Relaxed structures from a DFT study of gaseous Mo(allyl)(CO); name: (allyl)(carbonyl)molybdenum

They can include metastable forms and fragments. An ion may have rearranged or come apart. Learned potentials proposed many of the starting structures.

The neutral form of Mo(allyl)(CO) (4 C, 5 H, 1 Mo and 1 O atoms, doublet), relaxed in ωB97X-D3(BJ):
11
pbc="F F F"
Mo -1.441 -0.311 -0.269
C 0.218 -1.021 0.938
C 0.665 0.026 0.078
C 0.456 -0.185 -1.317
H 0.244 -0.855 2.01
H 0.419 -2.053 0.638
H 0.999 0.98 0.467
H 0.667 -1.178 -1.724
H 0.667 0.631 -2
C -1.486 1.44 0.381
O -1.407 2.527 0.797

The cation of Mo(allyl)(CO) (4 C, 5 H, 1 Mo and 1 O atoms, charge +1, quintet), relaxed in ωB97X-D3(BJ):
11
pbc="F F F"
Mo -0.784 0.373 0.909
C 0.717 -1.401 0.869
C 1.147 -0.466 -0.055
C 0.222 0.062 -1.004
H 1.345 -1.691 1.702
H -0.077 -2.104 0.598
H 2.071 0.075 0.137
H -0.462 -0.637 -1.489
H 0.535 0.891 -1.629
C -2.059 2.03 0.204
O -2.654 2.867 -0.243

The anion of Mo(allyl)(CO) (4 C, 5 H, 1 Mo and 1 O atoms, charge -1, triplet), relaxed in ωB97X-D3(BJ):
11
pbc="F F F"
Mo -1.47 -0.323 -0.282
C 0.209 -1.027 0.941
C 0.632 0.043 0.084
C 0.456 -0.185 -1.321
H 0.229 -0.859 2.014
H 0.459 -2.05 0.647
H 0.964 0.998 0.476
H 0.716 -1.17 -1.719
H 0.668 0.635 -2.002
C -1.475 1.418 0.369
O -1.389 2.52 0.792
